Relaxed structures: I-4 Ni3P(101) on R-3 MgTiO3(0001)

2 cells of Ni3P(101) on 4 of MgTiO3(0001), with [010] along [10-10]; the film is strained by +2.5% and −1.2% in the plane and −0.5% along its normal. The learned potential PET-MAD placed the film on the substrate, for up to three pairs of terminations. DFT then relaxed up to 6 Å on each side of the interface, with the rest of the substrate held and the rest of the film rigid, and the same atoms of each slab alone.

The interface (32 Mg, 72 Ni, 96 O, 24 P and 32 Ti atoms), relaxed in r2SCAN+rVV10:
256
Lattice="0 8.7375 0 -10.0892 0 0 0 0 43.2" pbc="T T F"
Mg -7.57 4.367 7.025
Mg -2.525 4.367 7.025
Mg -5.047 8.736 7.025
Mg -0.003 8.736 7.025
O -8.228 0.048 7.355
O -3.183 0.048 7.355
O -6.02 1.589 7.354
O -0.976 1.589 7.354
O -8.459 2.729 7.357
O -3.414 2.729 7.357
O -5.705 4.417 7.355
O -0.661 4.417 7.355
O -8.543 5.957 7.354
O -3.498 5.957 7.354
O -5.937 7.098 7.357
O -0.892 7.098 7.357
Ti -5.048 2.912 8.179
Ti -0.003 2.912 8.179
Ti -7.57 7.28 8.179
Ti -2.526 7.28 8.179
Ti -7.57 1.456 8.688
Ti -2.525 1.456 8.688
Ti -5.048 5.825 8.688
Ti -0.003 5.825 8.688
O -9.242 1.59 9.553
O -4.197 1.59 9.553
O -6.613 2.838 9.552
O -1.569 2.838 9.552
O -9.369 4.308 9.551
O -4.325 4.308 9.551
O -6.719 5.959 9.553
O -1.675 5.959 9.553
O -9.136 7.207 9.552
O -4.091 7.207 9.552
O -6.847 8.677 9.551
O -1.802 8.677 9.551
Mg -5.045 0.001 10.503
Mg 0 0.001 10.503
Mg -7.567 4.369 10.503
Mg -2.523 4.369 10.503
Mg -5.045 2.913 11.045
Mg 0 2.913 11.045
Mg -7.567 7.282 11.045
Mg -2.523 7.282 11.045
O -8.551 0.084 11.969
O -3.506 0.084 11.969
O -5.886 1.29 11.969
O -0.842 1.29 11.969
O -8.264 2.995 11.969
O -3.219 2.995 11.969
O -6.029 4.453 11.969
O -0.984 4.453 11.969
O -8.409 5.659 11.969
O -3.364 5.659 11.969
O -5.741 7.363 11.969
O -0.697 7.363 11.969
Ti -7.567 1.456 12.771
Ti -2.522 1.456 12.771
Ti -5.045 5.825 12.771
Ti 0 5.825 12.771
Ti -5.045 0 13.385
Ti 0 0 13.385
Ti -7.567 4.369 13.385
Ti -2.522 4.369 13.385
O -6.725 0.166 14.187
O -1.681 0.166 14.187
O -9.105 1.372 14.187
O -4.061 1.372 14.187
O -6.87 2.83 14.187
O -1.826 2.83 14.187
O -9.247 4.535 14.187
O -4.203 4.535 14.187
O -6.583 5.741 14.187
O -1.538 5.741 14.187
O -9.393 7.199 14.187
O -4.348 7.199 14.187
Mg -5.045 2.913 15.083
Mg 0 2.913 15.083
Mg -7.567 7.281 15.083
Mg -2.522 7.281 15.083
Mg -7.567 1.456 15.674
Mg -2.522 1.456 15.674
Mg -5.045 5.825 15.674
Mg 0 5.825 15.674
O -5.741 1.538 16.57
O -0.697 1.538 16.57
O -8.551 2.996 16.57
O -3.506 2.996 16.57
O -5.886 4.203 16.57
O -0.842 4.203 16.57
O -8.264 5.907 16.57
O -3.219 5.907 16.57
O -6.029 7.365 16.57
O -0.984 7.365 16.57
O -8.409 8.572 16.57
O -3.364 8.572 16.57
Ti -5.045 0 17.372
Ti 0 0 17.372
Ti -7.567 4.369 17.372
Ti -2.522 4.369 17.372
Ti -5.045 2.913 17.986
Ti 0 2.913 17.986
Ti -7.567 7.281 17.986
Ti -2.522 7.281 17.986
O -9.393 1.374 18.788
O -4.348 1.374 18.788
O -6.725 3.078 18.788
O -1.681 3.078 18.788
O -9.105 4.285 18.788
O -4.061 4.285 18.788
O -6.87 5.743 18.788
O -1.826 5.743 18.788
O -9.247 7.447 18.788
O -4.203 7.447 18.788
O -6.583 8.654 18.788
O -1.538 8.654 18.788
Mg -7.552 1.459 19.666
Mg -2.524 1.462 19.664
Mg -10.088 5.824 19.701
Mg -5.046 5.82 19.672
Mg 0.001 0.009 20.269
Mg -7.559 4.375 20.265
Mg -2.509 4.364 20.29
Mg -5.056 8.728 20.287
O -8.401 2.738 21.13
O -8.247 0.01 21.172
O -3.24 0.09 21.186
O -5.975 1.56 21.176
O -0.992 1.565 21.19
O -3.366 2.772 21.242
O -5.761 4.444 21.216
O -0.698 4.407 21.209
O -8.517 5.891 21.238
O -3.482 5.936 21.177
O -5.928 7.085 21.191
O -0.807 7.132 21.195
Ti -9.996 2.847 22.039
Ti -5.073 2.972 22.116
Ti -7.56 7.292 22.09
Ti -2.437 7.287 22.111
Ti -7.498 1.398 22.525
Ti -2.613 1.395 22.472
Ti -4.917 5.9 22.509
Ti -10.065 5.735 22.566
O -9.188 1.527 23.255
O -9.392 4.23 23.342
O -1.637 5.978 23.336
O -4.101 7.269 23.341
O -6.8 8.664 23.334
O -1.813 8.686 23.307
O -6.567 2.752 23.351
O -4.335 4.385 23.381
O -9.068 7.052 23.547
O -4.093 1.693 23.569
O -1.543 2.7 23.601
O -6.628 6.004 23.566
Mg -7.582 4.216 23.989
Mg -10.075 8.674 23.966
Mg -2.551 4.494 24.13
Mg -5.038 0.08 24.26
P -1.484 2.277 25.283
P -6.604 6.323 25.324
Ni -3.675 2.312 25.58
Ni -8.71 6.756 25.576
Ni -5.202 4.714 26.004
Ni -2.58 0.145 26.069
Ni -0.226 0.786 26.236
Ni -9.643 3.085 26.26
Ni -4.768 7.129 26.29
Ni -7.666 4.617 26.358
Ni -6.854 8.433 26.366
Ni -1.832 4.038 26.52
Ni -6.309 2.371 26.587
Ni -1.298 6.696 26.624
P -8.276 1.318 26.819
P -3.271 5.619 26.827
Ni -4.546 0.904 27.414
Ni -9.614 5.356 27.513
Ni -2.085 1.892 27.737
Ni -4.033 3.513 27.723
Ni -9.149 7.95 27.681
Ni -7.142 6.42 27.788
P -1.255 8.482 27.836
P -6.198 4.108 27.89
Ni -3.186 7.477 28.146
Ni -8.16 3.096 28.235
P -0.485 3.518 28.212
P -5.567 7.917 28.179
Ni -7.144 0.689 28.677
Ni -9.925 1.399 28.716
Ni -2.085 5.069 28.721
Ni -4.895 5.747 28.689
P -3.653 2.026 29.253
P -8.728 6.447 29.263
Ni -5.774 2.552 29.387
Ni -0.76 6.961 29.371
Ni -2.099 0.429 29.812
Ni -7.137 4.837 29.815
Ni -4.611 0.134 29.876
Ni -9.645 4.506 29.9
Ni -1.555 2.829 30.076
Ni -6.584 7.226 30.087
Ni -3.702 4.082 30.279
Ni -8.746 8.456 30.277
Ni -8.268 2.264 30.52
Ni -3.23 6.646 30.496
P -0.159 1.207 30.913
P -5.203 5.575 30.913
Ni -6.422 0.983 31.345
Ni -1.377 5.352 31.345
Ni -3.933 1.901 31.5
Ni -8.977 6.27 31.5
Ni -5.98 3.575 31.609
Ni -0.935 7.944 31.609
P -8.185 4.101 31.686
P -3.14 8.47 31.686
Ni -0.047 3.118 32.035
P -2.391 3.534 32.028
Ni -5.092 7.486 32.035
P -7.436 7.902 32.028
Ni -8.987 0.689 32.611
Ni -1.76 1.381 32.591
Ni -3.943 5.058 32.611
Ni -6.804 5.75 32.591
P -5.518 2.051 33.111
P -0.474 6.42 33.111
Ni -7.652 2.567 33.231
Ni -2.607 6.936 33.231
Ni -4.01 0.437 33.601
Ni -9.054 4.805 33.601
Ni -6.504 0.143 33.721
Ni -1.46 4.512 33.721
Ni -3.477 2.842 33.848
Ni -8.521 7.211 33.848
Ni -5.625 4.06 34.149
Ni -0.58 8.429 34.149
Ni -0.022 2.392 34.359
Ni -5.067 6.761 34.359
P -2.046 1.179 34.806
P -7.091 5.548 34.806
Ni -8.358 0.9 35.075
Ni -3.314 5.269 35.075
Ni -5.991 1.916 35.308
Ni -0.946 6.285 35.308
Ni -7.99 3.533 35.399
Ni -2.945 7.901 35.399
P -0.069 4.177 35.649
P -5.113 8.546 35.649
Ni -1.983 3.175 35.807
Ni -7.027 7.544 35.807
P -4.309 3.539 35.968
P -9.354 7.908 35.968
Ni -3.742 1.448 36.08
Ni -8.787 5.816 36.08
Ni -0.513 0.919 36.253
Ni -5.558 5.288 36.253

The strained slab of I-4 Ni3P(101) alone (72 Ni and 24 P atoms), relaxed in r2SCAN+rVV10:
96
Lattice="0 8.7375 0 -10.0892 0 0 0 0 24" pbc="T T F"
P -1.57 2.01 6.579
P -6.614 6.38 6.579
Ni -3.665 2.421 6.946
Ni -8.71 6.79 6.946
Ni -0.099 0.411 7.185
Ni -5.143 4.782 7.186
Ni -2.589 0.133 7.338
Ni -7.633 4.502 7.338
Ni -9.749 2.835 7.483
Ni -4.704 7.206 7.483
Ni -1.804 4.052 7.601
Ni -6.848 8.421 7.601
Ni -6.234 2.347 7.825
Ni -1.189 6.717 7.824
P -8.247 1.307 7.965
P -3.202 5.676 7.965
Ni -4.491 0.933 8.664
Ni -9.536 5.303 8.664
Ni -1.987 1.932 8.888
Ni -7.032 6.301 8.888
Ni -4 3.605 8.961
P -6.205 4.138 9.008
Ni -9.045 7.974 8.962
P -1.16 8.508 9.008
Ni -8.143 3.111 9.356
P -0.5 3.562 9.354
Ni -3.098 7.48 9.357
P -5.545 7.931 9.355
Ni -7.107 0.741 9.858
Ni -9.883 1.412 9.868
Ni -2.063 5.109 9.859
Ni -4.838 5.781 9.867
P -3.602 2.045 10.425
P -8.646 6.414 10.425
Ni -5.729 2.593 10.55
Ni -0.685 6.962 10.55
Ni -2.04 0.454 10.973
Ni -7.085 4.822 10.972
Ni -4.554 0.134 11.055
Ni -9.598 4.503 11.055
Ni -1.507 2.85 11.234
Ni -6.552 7.218 11.235
Ni -3.651 4.102 11.45
Ni -8.696 8.471 11.45
Ni -8.223 2.288 11.671
Ni -3.178 6.657 11.671
P -0.109 1.219 12.077
P -5.154 5.588 12.077
Ni -6.372 0.995 12.509
Ni -1.327 5.364 12.509
Ni -3.883 1.914 12.664
Ni -8.927 6.282 12.664
Ni -5.93 3.587 12.773
P -8.135 4.114 12.85
Ni -0.886 7.956 12.773
P -3.091 8.482 12.85
Ni -10.086 3.13 13.199
P -2.341 3.546 13.193
Ni -5.042 7.499 13.199
P -7.386 7.915 13.193
Ni -8.938 0.702 13.775
Ni -1.71 1.393 13.755
Ni -3.893 5.071 13.775
Ni -6.755 5.762 13.755
P -5.468 2.063 14.276
P -0.424 6.432 14.276
Ni -7.602 2.579 14.395
Ni -2.558 6.948 14.395
Ni -3.96 0.449 14.765
Ni -9.005 4.818 14.765
Ni -6.454 0.156 14.885
Ni -1.41 4.524 14.885
Ni -3.427 2.854 15.012
Ni -8.472 7.223 15.012
Ni -5.575 4.072 15.313
Ni -0.53 8.441 15.313
Ni -10.062 2.404 15.523
Ni -5.017 6.773 15.523
P -1.996 1.192 15.97
P -7.041 5.56 15.97
Ni -8.309 0.912 16.239
Ni -3.264 5.281 16.239
Ni -5.941 1.928 16.472
Ni -0.896 6.297 16.472
Ni -7.94 3.545 16.564
Ni -2.896 7.914 16.564
P -0.019 4.189 16.813
P -5.063 8.558 16.813
Ni -1.933 3.187 16.971
Ni -6.978 7.556 16.971
P -4.26 3.552 17.132
P -9.304 7.92 17.132
Ni -3.692 1.46 17.244
Ni -8.737 5.829 17.244
Ni -0.463 0.931 17.417
Ni -5.508 5.3 17.417
